Relaxed surfaces of LuBO2N2Ba2 (C2/m)

Miller indices refer to the conventional cell with roughly a = 6.1 Å, b = 6.1 Å, c = 7.1 Å, beta = 100.4°. A slab's termination, or an adsorbate's site, needn't be the most stable one. Unless it was free, the lattice is the bulk crystal's, which may come from another functional.

A (111) slab (6 B, 12 Ba, 6 Lu, 12 N and 12 O atoms), relaxed in r2SCAN with the first 20 atoms held:
48
Lattice="4.3287 0 0 1.9221 17.6259 0 0 0 26.2478" pbc="T T F"
Lu 0.915 6.243 11.383
O 3.079 6.243 11.383
Lu 1.876 15.056 11.383
O 4.04 15.056 11.383
Ba 3.047 3.491 12.052
Ba 4.008 12.304 12.052
N 5.199 8.151 12.845
N 6.16 16.964 12.845
B 0.411 0.551 13.124
O 0.891 4.957 13.124
B 1.372 9.364 13.124
O 1.853 13.77 13.124
N 0.913 1.764 13.403
N 1.874 10.577 13.403
Ba 3.065 6.424 14.195
Ba 4.026 15.237 14.195
Lu 0.868 3.672 14.865
O 3.033 3.672 14.865
Lu 1.829 12.485 14.865
O 3.994 12.485 14.865
O 4.072 17.319 7.732
Lu 4.325 0.113 8.08
Ba 4.044 14.61 8.705
Ba 3.048 5.764 8.806
O 0.9 7.115 9.382
N 4.347 1.725 9.497
O 1.904 16.338 9.562
B 0.533 2.955 9.703
B 1.522 12.035 9.805
N 1.896 13.348 9.799
N 5.374 10.818 10.019
N 0.938 4.166 10.078
Ba 3.167 9.084 10.543
Ba 2.165 0.159 10.784
Ba 2.985 0.943 15.464
Ba 3.906 9.644 15.705
N 1.699 7.91 16.229
N 1.806 14.562 16.169
N 0.848 5.38 16.449
B 1.222 6.693 16.443
B 2.211 15.773 16.544
O 0.84 2.39 16.686
N 2.726 17.003 16.751
O 1.844 11.613 16.866
Ba 4.025 12.964 17.442
Ba 3.029 4.118 17.542
Lu 0.826 0.989 18.168
O 3.001 1.409 18.516

A (111) slab (3 B, 6 Ba, 3 Lu, 6 N and 6 O atoms), relaxed in r2SCAN with the first 8 atoms held:
24
Lattice="4.3287 0 0 0.961 8.813 0 0 0 25.578" pbc="T T F"
Lu 0.915 6.243 11.383
O 3.079 6.243 11.383
Ba 3.047 3.491 12.052
N 5.199 8.151 12.845
B 0.411 0.551 13.124
O 0.891 4.957 13.124
N 0.913 1.764 13.403
Ba 3.065 6.424 14.195
O 3.137 8.623 7.785
Lu 0.034 0.244 8.175
Ba 3.082 5.981 8.718
O 0.957 7.52 9.532
N 4.443 1.876 9.578
B 0.549 3.152 9.615
N 0.89 4.436 9.801
Ba 2.21 0.196 10.987
O 3.048 3.698 14.838
Lu 0.888 3.573 14.902
Ba 3.114 0.848 16.057
N 0.824 5.551 16.249
N 1.915 7.982 16.339
B 1.3 6.806 16.401
O 0.834 2.63 16.827
Ba 3.064 4.303 17.428

A (11-1) slab (6 B, 12 Ba, 6 Lu, 12 N and 12 O atoms), relaxed in r2SCAN:
48
Lattice="4.3287 0 0 1.7366 15.7481 0 0 0 27.4937" pbc="T T F"
O 2.21 0.373 7.865
Lu 1.775 15.676 8.143
Ba 2.261 2.838 9.242
Ba 3.08 10.755 9.21
N 1.825 13.83 9.228
N 1.109 5.545 9.322
O 5.148 9.163 9.562
O 4.366 1.157 9.79
Ba 3.026 7.206 10.026
B 5.563 12.922 10.014
B 4.763 4.832 10.205
N 5.012 12.029 10.828
Ba 3.874 15.173 10.84
N 4.106 4.048 11.074
O 2.959 9.799 11.631
Lu 5.129 9.603 11.702
O 2.13 1.884 11.855
Lu 4.301 1.957 11.934
N 5.124 7.558 12.758
N 1.731 15.459 12.812
Ba 2.932 12.247 12.867
Ba 2.166 4.598 13.003
O 5.11 10.695 13.608
B 4.693 6.76 13.747
B 5.562 14.634 13.747
O 4.276 2.825 13.885
Ba 2.892 8.921 14.49
Ba 2.125 1.273 14.626
N 4.263 5.962 14.735
N 5.064 13.808 14.681
O 2.928 11.635 15.639
Lu 5.085 11.562 15.56
Lu 4.257 3.917 15.792
O 2.098 3.721 15.863
N 5.281 9.472 16.42
N 4.374 1.491 16.665
Ba 2.921 14.094 16.654
B 4.624 8.688 17.289
B 3.824 0.598 17.48
Ba 2.032 6.314 17.467
O 5.021 12.363 17.704
O 4.239 4.356 17.932
N 3.949 7.975 18.172
Ba 1.978 2.765 18.284
Ba 2.797 10.681 18.252
N 4.97 15.438 18.265
Lu 5.019 13.592 19.351
O 2.848 13.146 19.629

A (110) slab (6 B, 12 Ba, 6 Lu, 12 N and 12 O atoms), relaxed in r2SCAN:
48
Lattice="7.2067 0 0 -1.0988 8.5873 0 0 0 28.6807" pbc="T T F"
O -0.81 8.553 8.076
Ba 0.739 6.73 8.425
Ba 1.401 2.023 8.601
N 2.996 7.95 9.701
Lu 5.168 8.459 9.827
O 6.373 2.093 10.029
N 1.009 4.511 10.021
N 3.622 3.974 10.104
B 2.334 4.295 10.064
O 5.915 6.404 10.08
Lu 5.882 4.225 10.151
B 1.948 8.541 10.267
N 1.953 0.506 10.791
Ba 4.217 1.909 12.095
Ba 3.689 6.157 12.054
O 5.149 8.506 12.11
O 5.827 4.26 12.197
Ba 0.596 2.258 12.381
Ba 0.046 6.752 12.364
N 3.268 3.918 14.067
N 2.638 8.196 14.106
O 5.833 2.1 14.34
B 1.989 4.244 14.308
O 5.284 6.393 14.34
Lu 4.939 8.524 14.305
Lu 5.629 4.262 14.376
B 1.372 8.542 14.373
N 1.192 0.281 14.614
N 0.723 4.591 14.574
Ba 3.864 1.941 16.3
Ba 3.315 6.035 16.316
O 4.74 8.526 16.484
Ba 0.243 2.29 16.585
O 5.419 4.28 16.57
Ba -0.328 6.63 16.627
N 2.507 3.693 17.889
B 1.413 4.245 18.413
Lu 4.686 8.562 18.53
N 0.838 0.226 18.577
O 4.652 6.383 18.6
B 1.027 8.492 18.617
O 5.293 2.107 18.652
N 2.352 8.276 18.66
Lu 5.4 4.328 18.853
N 0.365 4.836 18.98
Ba 3.059 2.177 20.08
Ba 2.622 6.056 20.256
O 4.171 4.234 20.605

A (112) slab (8 B, 16 Ba, 8 Lu, 16 N and 16 O atoms), relaxed in r2SCAN:
64
Lattice="8.6573 0 0 1.0074 11.9041 0 0 0 26.1131" pbc="T T F"
O 1.042 10.295 7.953
Ba 7.706 11.495 8.71
Ba 2.951 11.493 8.845
O 7.37 8.364 8.935
O 3.187 8.249 9.025
N 4.39 1.24 9.076
Ba 3.089 5.38 9.085
Ba 7.422 5.356 9.099
N 8.661 1.316 9.246
Lu 0.955 8.625 9.196
B 4.868 2.459 9.327
B 0.537 2.526 9.394
Lu 5.293 8.476 9.441
N 0.988 3.747 9.731
N 5.247 3.671 9.819
O 0.878 6.67 10.288
O 5.338 6.673 10.372
N 0.975 9.775 11.105
N 5.306 9.824 11.125
Ba 3.072 1.986 11.56
Ba 7.294 2.002 11.6
Lu 0.925 4.937 11.718
O 7.411 4.977 11.731
O 3.08 5.089 11.698
Lu 5.236 4.943 11.791
B 1.465 10.84 11.773
B 5.825 10.89 11.762
Ba 7.503 7.736 11.941
Ba 3.025 7.766 11.944
N 1.896 11.844 12.542
N 6.24 11.886 12.55
O 0.951 3.203 13.021
O 5.161 3.222 13.092
N 0.879 6.443 13.563
N 5.223 6.485 13.571
Ba 4.094 10.563 14.169
Ba 8.273 10.593 14.172
Lu 0.875 1.482 14.322
B 5.654 7.489 14.341
O 3.032 1.336 14.415
O 7.358 1.448 14.382
Lu 5.187 1.488 14.396
B 1.294 7.439 14.351
Ba 7.475 4.423 14.513
Ba 3.039 4.438 14.553
N 1.813 8.504 14.988
N 6.144 8.554 15.008
O 1.781 11.655 15.741
O 6.241 11.659 15.825
N 0.864 2.753 16.295
N 5.124 2.678 16.382
B 5.574 3.898 16.719
Lu 1.826 9.853 16.672
B 1.244 3.965 16.786
N 6.108 5.109 16.867
Lu 6.164 9.703 16.917
Ba 3.023 1.045 17.029
Ba 7.347 1.068 17.014
N 1.722 5.185 17.038
O 3.933 10.08 17.088
O 8.406 9.965 17.178
Ba 4.168 6.836 17.269
Ba 8.07 6.833 17.403
O 6.077 8.034 18.16

A (010) slab (4 B, 8 Ba, 4 Lu, 8 N and 8 O atoms), relaxed in r2SCAN:
32
Lattice="6.1543 0 0 1.2867 7.0909 0 0 0 27.9775" pbc="T T F"
O 1.076 0.017 8.434
Ba 1.29 5.211 9.429
Lu 2.904 0.016 9.466
B 3.767 3.569 9.515
Ba 6.183 1.897 9.564
N 3.161 2.37 9.569
N 4.392 4.761 9.552
O 6.129 7.084 10.677
O 1.793 0.035 11.212
N 1.347 4.682 12.44
Ba 3.136 1.856 12.484
N 6.138 2.371 12.493
B 0.666 3.526 12.468
Ba 4.364 5.215 12.474
Lu 1.286 7.057 12.469
O 5.741 7.046 13.807
O 2.663 7.046 14.171
Ba 6.214 1.856 15.494
N 3.061 2.371 15.484
B 3.743 3.526 15.51
N 4.424 4.682 15.538
Ba 1.287 5.215 15.503
Lu 4.363 7.057 15.509
O 4.87 0.035 16.765
O 3.052 7.084 17.301
Ba 3.106 1.897 18.413
N 6.239 2.37 18.409
N 1.315 4.761 18.425
Lu 5.981 0.016 18.511
B 0.69 3.569 18.463
Ba 4.367 5.211 18.548
O 4.153 0.017 19.544

A (100) slab (4 B, 8 Ba, 4 Lu, 8 N and 8 O atoms), relaxed in r2SCAN:
32
Lattice="6.0888 0 0 0 7.2067 0 0 0 27.9109" pbc="T T F"
O 2.027 6.136 8.426
Ba 3.041 4.128 9.136
N 6.081 3.71 9.215
B 6.036 2.379 9.387
Lu 0.178 5.999 9.444
Ba 3.063 0.636 9.795
N 5.97 1.083 9.756
O 4.343 5.808 10.665
O 1.261 5.791 11.197
N 2.981 3.214 12.008
Ba 6.06 3.688 12.108
B 3.01 1.947 12.44
Lu 3.036 5.533 12.445
Ba 6.033 0.157 12.759
N 3.044 0.676 12.861
O 4.742 5.314 13.762
O 1.697 5.254 14.149
N 0 2.685 15.05
Ba 2.989 3.203 15.152
B 6.055 1.414 15.471
Lu 6.081 5.035 15.466
Ba 3.015 6.88 15.803
N 6.025 0.147 15.903
O 4.305 4.777 16.713
O 1.298 4.759 17.246
Ba 0.018 2.725 18.116
N 2.925 2.278 18.155
B 2.991 0.982 18.524
Lu 3.222 4.569 18.467
N 3.037 6.858 18.696
Ba 6.085 6.44 18.775
O 5.071 4.432 19.485
